Relaxed structures from a DFT study of interstitial O near the interface of amorphous HfO2 on amorphous InGaZn4O7

They can include metastable forms and reference structures, such as a clean host or a free molecule. Learned potentials proposed many of the starting structures, and made any amorphous part.

A periodic cell (Ga11Hf40In11O158Zn44), relaxed in r2SCAN:
264
Lattice="11 0 0 0 11 0 0 0 26.5684" pbc="T T T"
O 4.497 8.584 0.042
O 3.019 6.552 0.588
O 0.154 7.261 0.778
In 1.555 2.584 0.853
O 6.83 8.997 0.9
O 9.75 9.583 1.05
Zn 0.165 10.895 0.992
O 1.931 10.028 1.201
O 6.182 5.621 1.297
Zn 7.39 7.158 1.254
Zn 2.926 8.418 1.331
Zn 5.921 1.84 1.434
O 1.381 4.537 1.465
O 5.232 10.997 1.548
In 7.982 10.569 1.631
Zn 4.415 6.056 1.936
O 10.898 1.648 2.021
Zn 3.347 0.082 2.072
O 7.808 1.504 2.34
Zn 10.225 8.002 2.325
O 2.672 1.875 2.471
Zn 5.579 9.158 2.508
O 5.412 3.304 2.567
O 8.92 4.175 2.682
Zn 6.945 4.412 2.683
Ga 9.329 2.409 2.773
O 4.247 7.853 2.828
O 8.465 7.312 2.875
Zn 1.485 5.206 3.221
O 3.474 5.463 3.594
O 7.067 9.972 3.599
Zn 1.014 1.869 3.707
In 3.757 3.253 3.735
O 0.134 6.487 3.751
O 10.321 9.18 4.006
O 3.984 10.602 3.953
In 9.059 5.731 4.169
Zn 5.782 0.257 4.354
O 1.745 3.549 4.436
O 9.979 1.895 4.51
O 7.097 4.913 4.612
Ga 3.657 7.098 4.553
O 2.216 8.375 4.56
Zn 8.236 8.75 4.551
Zn 10.177 10.968 4.741
Ga 0.454 7.938 4.843
O 5.045 2.076 5.007
O 1.299 0.328 5.074
Ga 2.763 10.058 5.145
Zn 6.39 3.376 5.445
O 8.286 7.217 5.722
O 5.071 7.409 5.681
Zn 1.04 4.701 5.912
O 10.041 4.959 5.904
Zn 9.573 3.063 6.11
Zn 6.54 6.166 6.101
O 8.896 10.39 6.093
O 2.364 6.103 6.254
O 6.018 10.851 6.355
Ga 1.204 1.361 6.635
O 0.112 7.932 6.632
Zn 4.691 1.309 6.741
O 7.779 2.422 6.708
Zn 5.377 8.996 6.745
O 5.379 4.52 6.841
Ga 7.689 0.506 6.93
O 0.469 2.995 6.911
O 3.322 9.528 6.857
O 2.873 1.153 7.394
Zn 3.726 5.299 7.398
In 9.476 6.574 7.368
Zn 10.193 9.568 7.376
Zn 1.991 7.641 7.574
O 0.121 0.291 7.685
O 7.644 5.528 7.983
O 6.369 8.34 8.334
In 6.619 3.657 8.382
Ga 2.684 10.459 8.444
O 5.274 2.026 8.455
O 7.731 0.27 8.738
Zn 0.648 3.883 8.701
O 2.62 4.136 8.805
O 10.723 5.58 8.753
O 3.525 6.902 8.786
O 9.416 8.396 8.763
O 1.495 9.085 8.843
Zn 3.335 2.354 9.164
Ga 0.25 0.911 9.428
Zn 4.658 8.354 9.438
Zn 5.752 0.583 9.633
In 6.752 6.463 9.62
O 4.224 10.248 9.562
O 2.05 0.756 9.814
O 10.683 2.587 9.78
In 7.719 9.351 9.801
O 5.365 4.884 9.987
In 3.295 5.493 10.342
In 10.979 8.937 10.318
Zn 8.307 1.329 10.436
O 7.415 3.104 10.366
O 10.132 10.875 10.4
Ga 10.312 5.917 10.492
O 8.456 6.118 10.873
O 6.054 8.008 10.854
O 4.119 2.052 10.954
O 0.576 7.107 11.08
O 6.912 10.982 11.078
Zn 5.607 3.303 11.264
O 8.961 8.873 11.499
In 3.348 10.944 11.477
Zn 8.426 4.263 11.619
Zn 10.777 2.609 11.734
O 10.44 4.533 11.718
O 1.607 9.746 11.921
O 2.331 4.505 11.973
O 3.725 6.88 12.006
O 9.121 1.561 12.306
Zn 2.049 7.903 12.269
Zn 9.469 10.596 12.298
Zn 2.763 2.62 12.392
Zn 8.311 7.399 12.545
Ga 5.164 7.94 12.598
O 4.738 9.747 12.605
O 1.025 1.819 12.929
Zn 6.464 10.717 12.94
O 5.147 3.907 13.062
Zn 0.617 5.325 13.093
O 3.644 0.967 13.334
Zn 3.617 5.206 13.281
O 6.56 6.979 13.364
O 8.164 4.077 13.523
Zn 1.132 10.686 13.691
O 6.636 1.54 13.784
O 1.431 6.953 13.829
Ga 8.345 2.26 13.884
Zn 6.449 5.025 13.948
O 9.539 6.674 13.87
O 10.231 9.904 13.938
O 7.283 9.544 14.258
Zn 10.814 8.04 14.358
Hf 4.828 2.16 14.521
O 2.888 3.115 14.646
O 10.916 4.234 14.621
Zn 4.054 10.142 14.598
O 4.577 8.14 14.685
O 2.235 9.462 14.842
Hf 0.933 2.478 14.95
O 3.479 5.653 15.084
O 9.543 1.674 15.197
Hf 9.267 5.254 15.299
O 1.076 0.609 15.488
O 7.228 5.889 15.546
Hf 6.539 7.851 15.476
Hf 8.826 10.222 15.473
Hf 2.619 7.438 15.563
O 4.731 0.648 15.875
O 5.223 3.627 15.88
O 8.14 3.784 16.176
O 0.649 7.897 16.167
O 8.51 8.326 16.184
O 7.634 0.519 16.508
Hf 3.268 4.265 16.536
O 1.589 3.083 16.782
O 10.306 9.954 16.79
O 6.016 9.303 16.908
Hf 1.389 10.112 16.864
O 5.461 6.716 16.991
O 9.738 5.996 17.076
O 3.023 8.727 17.115
Hf 8.722 2.165 17.189
Hf 6.494 4.776 17.285
O 2.335 5.923 17.307
Hf 5.841 0.236 17.565
Hf 10.171 7.937 17.561
O 1.808 0.615 18.099
O 10.166 3.474 18.096
Hf 4.692 8.186 18.118
O 7.108 2.816 18.223
O 4.585 4.358 18.223
O 10.004 1.004 18.373
Hf 0.808 2.238 18.575
O 7.599 5.704 18.675
O 0.66 9.074 18.66
O 4.603 10.148 18.816
O 7.277 0.264 19.072
O 8.876 8.681 19.077
O 4.999 1.655 19.173
O 2.139 3.78 19.195
Hf 9.464 5.068 19.202
O 0.127 6.551 19.158
Hf 1.983 5.815 19.282
O 3.455 7.17 19.412
Hf 9.125 10.712 19.611
O 5.801 7.817 19.797
Hf 4.082 3.392 19.974
Hf 7.015 2.102 20.249
O 8.466 3.594 20.355
Hf 7.66 7.747 20.401
Hf 4.25 0.117 20.494
O 0.43 1.982 20.583
Hf 0.948 9.038 20.584
O 2.278 10.535 20.709
O 8.712 1.149 20.931
O 10.672 4.561 20.895
O 8.924 6.35 20.897
O 3.258 1.865 21.09
O 5.774 3.568 21.079
O 3.394 5.121 21.092
O 10.512 10.333 21.102
Hf 4.349 7.404 21.317
O 2.302 7.847 21.403
O 5.933 0.742 21.49
O 7.883 9.405 21.514
Hf 9.818 2.756 21.636
O 4.745 9.449 21.744
O 5.991 5.988 21.829
Hf 1.575 1.005 21.985
O 10.763 7.977 22.216
O 6.474 7.302 22.302
Hf 10.168 5.844 22.403
O 1.188 5.821 22.634
O 7.729 2.667 22.748
Hf 6.444 10.285 22.746
O 1.671 3.093 22.955
Hf 6.535 4.213 22.979
Hf 2.805 4.702 23.038
O 1.233 9.885 23.035
O 10.789 1.202 23.091
Hf 9.981 9.961 23.114
O 3.7 6.972 23.241
O 10.149 3.927 23.324
Hf 1.574 7.713 23.344
O 8.193 5.644 23.472
O 8.26 0.015 23.569
O 4.624 3.658 23.624
O 2.667 0.856 23.737
O 8.898 8.464 24.089
O 5.72 0.679 24.263
Hf 7.315 7.253 24.412
O 6.104 8.976 24.425
Hf 0.396 2.603 24.591
Hf 7.727 1.593 24.728
O 0.134 6.921 24.775
Hf 4.069 2.015 24.854
O 2.547 5.635 24.902
O 7.198 3.687 25.01
Zn 9.082 4.284 25.038
O 5.721 6.089 25.047
O 2.466 8.551 24.995
Hf 1.911 10.508 25.045
O 10.84 9.831 25.052
O 9.485 2.157 25.29
Hf 3.982 7.124 25.333
O 2.375 2.977 25.524
O 10.935 4.251 25.799
O 3.717 0.178 25.894
Hf 10.002 8.193 25.884
O 0.861 1.025 26.047
O 8.37 6.948 26.124
Hf 5.552 10.239 26.083
Zn 5.935 4.463 26.288
O 7.271 0.443 26.356
O 5.139 2.678 26.395
Hf 1.144 5.759 26.404

A periodic cell (Ga11Hf40In11O158Zn44, charge +2), relaxed in r2SCAN:
264
Lattice="11 0 0 0 11 0 0 0 26.5684" pbc="T T T"
O 4.379 8.556 0.12
O 2.996 6.406 0.601
O 10.998 7.128 0.584
In 1.493 2.522 0.896
O 9.714 9.476 0.947
O 6.714 8.912 1.043
Zn 0.136 10.793 1.04
Zn 7.348 7.074 1.163
O 6.188 5.506 1.282
O 1.89 9.951 1.298
Zn 2.859 8.323 1.436
Zn 5.901 1.761 1.53
O 1.335 4.485 1.501
O 5.172 10.957 1.6
In 7.988 10.398 1.76
O 10.854 1.556 2.035
Zn 4.432 5.95 1.97
Zn 3.298 0.014 2.153
Zn 10.172 7.878 2.221
O 7.788 1.376 2.389
O 2.627 1.815 2.506
O 5.348 3.259 2.558
O 8.886 4.083 2.686
Zn 6.913 4.338 2.695
Zn 5.498 9.082 2.652
Ga 9.29 2.322 2.808
O 8.429 7.225 2.811
O 4.178 7.74 2.86
Zn 1.459 5.153 3.258
O 3.449 5.376 3.614
Zn 0.974 1.813 3.735
O 0.103 6.481 3.669
O 7.019 9.898 3.681
In 3.719 3.193 3.767
O 10.252 9.151 3.942
O 3.987 10.509 4
In 9.032 5.677 4.137
Zn 5.765 0.239 4.393
O 9.966 1.844 4.541
O 1.705 3.494 4.459
O 7.074 4.856 4.613
Ga 3.585 6.994 4.62
O 2.175 8.328 4.57
Zn 8.233 8.7 4.589
Ga 0.395 7.925 4.788
Zn 10.164 10.914 4.76
O 5.025 2.04 5.032
O 1.278 0.271 5.1
Ga 2.734 9.994 5.179
Zn 6.376 3.336 5.479
O 8.269 7.149 5.707
O 5.05 7.367 5.673
Zn 1.043 4.664 5.933
O 10.049 4.931 5.873
Zn 9.566 3.041 6.126
Zn 6.513 6.12 6.084
O 8.887 10.329 6.113
O 2.392 6.07 6.241
O 5.999 10.83 6.39
Ga 1.185 1.335 6.645
O 0.095 7.899 6.594
O 7.767 2.386 6.728
Zn 5.373 8.962 6.704
Zn 4.673 1.288 6.777
Ga 7.69 0.469 6.928
O 0.463 2.976 6.943
O 5.359 4.485 6.873
O 3.292 9.459 6.89
In 9.475 6.533 7.344
O 2.853 1.108 7.403
Zn 10.218 9.531 7.394
Zn 3.709 5.265 7.467
Zn 1.988 7.642 7.546
O 0.088 0.284 7.698
O 7.654 5.466 7.981
O 6.368 8.312 8.3
In 6.594 3.619 8.409
O 5.229 2.001 8.512
Ga 2.658 10.438 8.463
O 7.708 0.246 8.741
Zn 0.646 3.863 8.734
O 10.716 5.561 8.752
O 3.488 6.883 8.814
O 9.413 8.353 8.767
O 1.448 9.072 8.838
O 2.611 4.128 8.873
Zn 3.312 2.336 9.2
Ga 0.226 0.907 9.436
Zn 4.642 8.347 9.365
Zn 5.754 0.502 9.591
In 6.745 6.43 9.574
O 4.194 10.232 9.584
O 2.031 0.754 9.829
O 10.659 2.577 9.814
In 7.722 9.319 9.775
O 5.341 4.883 10.019
In 10.96 8.918 10.331
Zn 8.267 1.323 10.427
O 7.362 3.087 10.409
In 3.284 5.512 10.42
O 10.101 10.857 10.387
Ga 10.282 5.897 10.479
O 6.049 7.982 10.787
O 8.422 6.098 10.885
O 4.043 2.082 11.051
O 0.523 7.089 11.134
O 6.897 10.956 11.076
Zn 5.557 3.333 11.331
O 8.935 8.855 11.499
In 3.311 10.965 11.512
Zn 8.416 4.23 11.617
O 10.4 4.526 11.733
Zn 10.747 2.603 11.769
O 1.576 9.767 11.938
O 2.251 4.621 12.037
O 3.701 6.865 12.106
Zn 2.053 7.932 12.244
Zn 9.415 10.601 12.243
O 9.074 1.565 12.315
Zn 2.678 2.702 12.316
Zn 8.329 7.366 12.529
Ga 5.17 7.935 12.454
O 4.688 9.698 12.572
O 1.014 1.786 12.942
Zn 6.349 10.769 12.907
O 5.133 4.015 13.131
Zn 0.561 5.455 13.056
O 6.533 7.074 13.372
O 3.699 0.869 13.468
O 8.18 4.08 13.568
Zn 3.467 5.139 13.573
O 6.521 1.61 13.746
Zn 1.059 10.814 13.679
Zn 6.491 5.127 13.823
Ga 8.257 2.249 13.868
O 9.556 6.642 13.874
O 1.372 7.107 13.858
O 10.195 9.958 13.9
O 2.93 3.199 14.297
O 7.123 9.631 14.284
Zn 10.728 8.103 14.396
Hf 4.76 2.203 14.591
O 10.944 4.225 14.613
Zn 4.059 10.212 14.591
O 4.482 8.205 14.815
Hf 1.131 2.634 14.94
O 2.179 9.678 14.902
O 9.329 1.562 15.222
Hf 9.29 5.203 15.284
Hf 8.736 10.382 15.33
O 3.11 5.751 15.419
O 7.264 5.907 15.496
Hf 2.546 7.713 15.519
Hf 6.481 7.891 15.461
O 0.975 0.796 15.558
O 4.72 0.734 16.036
O 5.066 3.766 15.965
O 8.451 8.411 16.04
O 8.173 3.745 16.334
O 0.59 8.092 16.255
O 7.439 0.56 16.429
O 1.956 3.172 16.744
O 10.137 10.115 16.726
Hf 1.277 10.265 16.871
O 9.914 6.096 16.956
O 5.478 6.63 17.013
O 5.888 9.163 16.99
Hf 3.343 4.591 17.054
Hf 6.465 4.781 17.117
Hf 8.664 1.996 17.273
O 2.929 8.819 17.257
Hf 9.892 8.129 17.464
Hf 5.823 0.123 17.61
O 1.977 0.653 18.09
O 10.665 3.781 18.058
O 10.259 1.205 18.242
O 3.033 6.286 18.22
Hf 4.552 8.008 18.2
O 4.866 4.288 18.402
Hf 1.021 2.334 18.533
O 7.093 3.181 18.547
O 8.11 6.992 18.498
O 7.753 5.596 18.591
O 0.312 9.386 18.732
O 7.677 0.645 18.826
O 8.725 9.075 18.948
Hf 9.772 5.256 18.987
O 4.828 9.925 19.014
O 8.478 3.265 19.059
O 5.157 1.516 19.201
O 2.366 3.88 19.163
O 0.312 6.702 19.392
Hf 9.555 10.79 19.567
O 5.718 7.513 19.87
Hf 4.213 3.26 20.029
Hf 2.054 5.806 19.965
Hf 7.19 2.002 20.408
Hf 7.74 7.974 20.385
O 0.69 2.01 20.541
O 2.857 7.65 20.535
Hf 1.113 8.864 20.453
Hf 4.404 0.013 20.589
O 2.457 10.361 20.643
O 10.445 4.504 20.807
O 9.044 1.24 20.862
O 8.884 6.498 20.928
O 5.854 3.465 21.1
O 10.944 10.435 21.115
O 3.388 1.725 21.16
O 3.591 4.983 21.175
O 8.425 9.69 21.405
O 6.234 0.568 21.462
Hf 10.111 2.712 21.744
Hf 4.77 7.507 21.704
Hf 1.662 0.789 21.909
O 4.756 9.551 21.975
O 8.07 3.094 22.067
O 10.933 8.004 22.06
O 1.351 5.9 22.19
O 6.744 8.11 22.245
Hf 10.143 5.901 22.402
O 5.812 5.972 22.606
Hf 6.667 10.132 22.849
O 1.713 3.142 22.939
Hf 6.545 4.19 22.909
Hf 9.957 9.978 22.95
O 10.891 1.175 23.034
Hf 2.893 4.638 23.081
O 1.547 9.71 23.05
O 10.359 3.972 23.335
O 3.55 7.256 23.307
O 8.322 5.594 23.478
Hf 1.504 7.654 23.465
O 8.335 0.116 23.608
O 4.611 3.528 23.62
O 2.515 0.921 23.806
O 8.815 8.455 23.885
Hf 7.154 7.155 24.157
O 5.812 0.641 24.251
O 10.934 6.76 24.489
Hf 0.548 2.501 24.6
O 6.068 8.938 24.57
O 7.233 3.548 24.799
O 2.398 5.677 24.78
Hf 4.123 1.903 24.872
Zn 9.163 4.177 24.916
O 10.801 9.757 24.869
Hf 7.705 1.462 24.972
Hf 1.896 10.413 25.072
O 9.529 2.12 25.179
O 5.632 6.1 25.216
O 2.175 8.384 25.259
Hf 3.911 7.116 25.432
O 2.473 2.924 25.623
Hf 9.877 8.143 25.706
O 3.728 0.056 25.828
O 0.006 4.093 25.836
O 8.206 7.045 25.958
O 0.86 0.923 26.068
Zn 5.974 4.394 26.217
Hf 5.545 10.122 26.201
O 5.371 2.522 26.333
Hf 1.119 5.652 26.433
O 7.349 0.244 26.456

A periodic cell (Ga11Hf40In11O158Zn44, charge +2), relaxed in r2SCAN:
264
Lattice="11 0 0 0 11 0 0 0 26.5684" pbc="T T T"
O 4.345 8.651 0.159
O 10.929 7.154 0.577
O 2.906 6.513 0.68
In 1.519 2.534 0.827
O 9.695 9.533 0.909
O 6.719 8.984 0.966
Zn 0.147 10.819 1.051
Zn 7.329 7.14 1.154
O 6.171 5.571 1.333
Zn 5.933 1.817 1.427
O 1.308 4.487 1.449
Zn 2.832 8.389 1.505
O 1.835 9.988 1.54
O 5.184 0.008 1.555
In 7.97 10.527 1.618
O 10.883 1.61 2.003
Zn 4.415 6.049 1.973
Zn 3.326 0.072 2.149
Zn 10.16 7.971 2.205
O 7.809 1.472 2.314
O 2.662 1.883 2.453
O 5.437 3.262 2.583
Zn 5.515 9.168 2.592
O 8.918 4.155 2.662
Zn 6.954 4.394 2.701
Ga 9.322 2.387 2.758
O 8.419 7.281 2.797
O 4.228 7.809 2.891
Zn 1.479 5.185 3.199
O 3.466 5.42 3.598
O 0.132 6.523 3.643
O 7.063 9.976 3.599
Zn 1.003 1.856 3.696
In 3.753 3.236 3.734
O 10.271 9.186 3.923
O 4.03 10.569 3.99
In 9.076 5.736 4.12
Zn 5.814 0.279 4.377
O 1.733 3.538 4.419
O 9.982 1.892 4.495
Zn 8.236 8.744 4.519
O 7.124 4.89 4.614
Ga 3.616 7.031 4.634
O 2.207 8.368 4.564
Zn 10.178 10.961 4.716
Ga 0.426 7.968 4.765
O 5.047 2.079 5.015
O 1.307 0.319 5.072
Ga 2.766 10.041 5.151
Zn 6.407 3.361 5.461
O 8.295 7.205 5.678
O 5.08 7.388 5.7
Zn 1.077 4.703 5.897
O 10.081 4.98 5.858
Zn 9.599 3.082 6.087
Zn 6.561 6.155 6.091
O 8.917 10.385 6.086
O 2.426 6.114 6.213
O 6.04 10.86 6.371
Ga 1.216 1.366 6.628
O 0.123 7.942 6.573
O 7.806 2.43 6.707
Zn 5.403 8.995 6.724
Zn 4.707 1.311 6.754
O 5.407 4.529 6.845
Ga 7.724 0.512 6.926
O 0.492 3.011 6.905
O 3.327 9.506 6.866
In 9.507 6.582 7.333
O 2.886 1.149 7.387
Zn 3.76 5.317 7.423
Zn 10.233 9.579 7.363
Zn 2.025 7.69 7.524
O 0.125 0.318 7.689
O 7.675 5.537 7.962
O 6.4 8.352 8.326
In 6.65 3.664 8.387
Ga 2.703 10.472 8.448
O 5.285 2.045 8.469
O 7.753 0.29 8.738
Zn 0.67 3.898 8.695
O 10.738 5.593 8.742
O 9.441 8.405 8.749
O 2.644 4.159 8.812
O 3.532 6.922 8.781
O 1.497 9.105 8.829
Zn 3.352 2.372 9.166
Ga 0.273 0.934 9.43
Zn 4.683 8.37 9.406
Zn 5.794 0.576 9.602
In 6.785 6.477 9.596
O 4.246 10.264 9.567
O 2.077 0.778 9.815
O 10.729 2.613 9.809
In 7.755 9.367 9.79
O 5.383 4.916 9.989
In 10.985 8.947 10.297
Zn 8.333 1.359 10.439
O 7.434 3.13 10.381
In 3.309 5.522 10.35
O 10.15 10.89 10.392
Ga 10.333 5.931 10.48
O 6.09 8.028 10.836
O 8.474 6.136 10.875
O 4.124 2.093 10.976
O 6.945 0.001 11.075
O 0.595 7.129 11.082
Zn 5.625 3.344 11.272
O 8.981 8.889 11.508
In 3.38 10.988 11.479
Zn 8.455 4.283 11.635
O 10.464 4.572 11.74
Zn 10.831 2.652 11.76
O 1.635 9.818 11.948
O 2.35 4.558 12.007
O 3.747 6.923 12.022
Zn 2.073 7.967 12.23
O 9.169 1.601 12.307
Zn 9.499 10.624 12.276
Zn 2.812 2.674 12.389
Zn 8.328 7.399 12.539
Ga 5.213 7.975 12.54
O 4.761 9.772 12.614
Zn 6.493 10.746 12.924
O 1.083 1.881 12.987
O 5.16 3.957 13.079
Zn 0.62 5.436 13.098
Zn 3.646 5.268 13.303
O 3.709 1.011 13.372
O 6.559 7.027 13.4
O 8.194 4.109 13.555
Zn 1.137 10.805 13.705
O 6.658 1.573 13.76
O 1.431 7.093 13.826
Ga 8.371 2.282 13.877
O 9.568 6.695 13.875
O 10.253 9.985 13.944
Zn 6.474 5.051 13.982
O 7.259 9.597 14.294
Zn 10.79 8.116 14.354
Hf 4.894 2.19 14.555
O 10.961 4.281 14.636
Zn 4.106 10.233 14.585
O 2.984 3.16 14.713
O 4.573 8.229 14.757
O 2.259 9.637 14.88
Hf 1.05 2.6 14.989
O 3.343 5.735 15.099
O 9.469 1.643 15.231
Hf 9.293 5.273 15.307
Hf 8.816 10.316 15.446
Hf 2.655 7.627 15.512
Hf 6.572 7.884 15.505
O 1.052 0.742 15.558
O 7.271 5.927 15.578
O 4.78 0.7 15.938
O 5.295 3.745 15.864
O 8.188 3.814 16.232
O 0.67 8.009 16.175
O 8.544 8.375 16.152
O 7.57 0.548 16.497
Hf 3.393 4.356 16.556
O 10.285 10.032 16.799
O 1.677 3.269 16.851
Hf 1.389 10.239 16.908
O 5.464 6.701 17.012
O 5.987 9.231 17.001
O 9.786 6.015 17.096
Hf 8.701 2.151 17.233
O 3.023 8.874 17.168
Hf 6.558 4.811 17.335
O 2.631 6.221 17.34
Hf 5.852 0.191 17.622
Hf 10.187 7.969 17.566
O 1.89 0.725 18.13
Hf 4.621 8.124 18.148
O 10.154 3.511 18.163
O 4.641 4.326 18.24
O 10.109 1.042 18.325
O 7.167 2.949 18.304
Hf 0.853 2.342 18.579
O 7.63 5.875 18.737
O 2.925 6.627 18.672
O 0.581 9.204 18.665
O 7.434 0.375 18.984
O 8.812 8.684 18.982
O 4.758 10.03 18.967
O 5.058 1.617 19.188
Hf 9.484 5.158 19.212
O 0.092 6.652 19.245
O 2.109 3.888 19.377
Hf 9.238 10.659 19.611
O 5.576 7.501 19.869
Hf 4.086 3.393 19.986
Hf 7.095 2.09 20.273
Hf 1.613 5.657 20.289
Hf 7.613 7.749 20.332
O 8.521 3.693 20.425
Hf 1.095 8.953 20.523
Hf 4.326 0.121 20.56
O 0.472 2.058 20.569
O 2.374 10.47 20.676
O 8.856 1.199 20.858
O 10.774 4.711 20.874
O 8.838 6.422 21.026
O 2.549 7.579 20.977
O 3.27 1.84 21.092
O 5.804 3.525 21.068
O 10.759 10.412 21.053
O 3.481 5.024 21.281
O 8.226 9.591 21.291
O 6.096 0.635 21.464
Hf 9.867 2.804 21.636
Hf 4.624 7.413 21.712
O 4.685 9.506 21.843
Hf 1.541 0.925 21.891
O 10.904 7.944 22.045
O 6.655 8.021 22.21
O 1.298 5.823 22.434
Hf 10.079 5.968 22.584
O 7.811 2.588 22.728
O 5.713 5.925 22.673
Hf 6.543 10.082 22.695
O 1.611 3.08 22.91
Hf 9.897 9.884 22.908
O 10.781 1.157 23.047
Hf 6.438 4.094 22.962
O 1.395 9.722 22.99
Hf 2.823 4.542 23.192
O 10.212 3.962 23.299
O 3.598 7.397 23.444
Hf 1.553 7.68 23.41
O 8.199 5.493 23.546
O 4.562 3.471 23.63
O 8.25 10.899 23.582
O 2.544 0.865 23.712
O 8.856 8.232 23.768
Hf 7.049 7.136 24.137
O 5.681 0.641 24.269
O 10.955 6.771 24.514
O 6.058 8.964 24.53
Hf 0.379 2.527 24.562
Hf 7.684 1.496 24.678
O 10.69 9.772 24.832
Hf 4.037 1.861 24.869
O 2.434 5.689 24.851
O 7.075 3.575 25
Zn 9.015 4.17 24.968
Hf 1.791 10.445 24.969
O 9.437 2.152 25.23
O 5.566 6.158 25.299
O 2.095 8.45 25.253
O 2.327 2.958 25.475
Hf 3.862 7.184 25.508
Hf 9.836 8.138 25.678
O 10.89 4.172 25.785
O 3.605 0.068 25.856
O 8.14 7.09 25.948
O 0.805 0.931 26.031
Hf 5.508 10.206 26.102
Zn 5.855 4.439 26.297
O 7.236 0.407 26.353
O 5.049 2.651 26.43
Hf 1.054 5.686 26.41
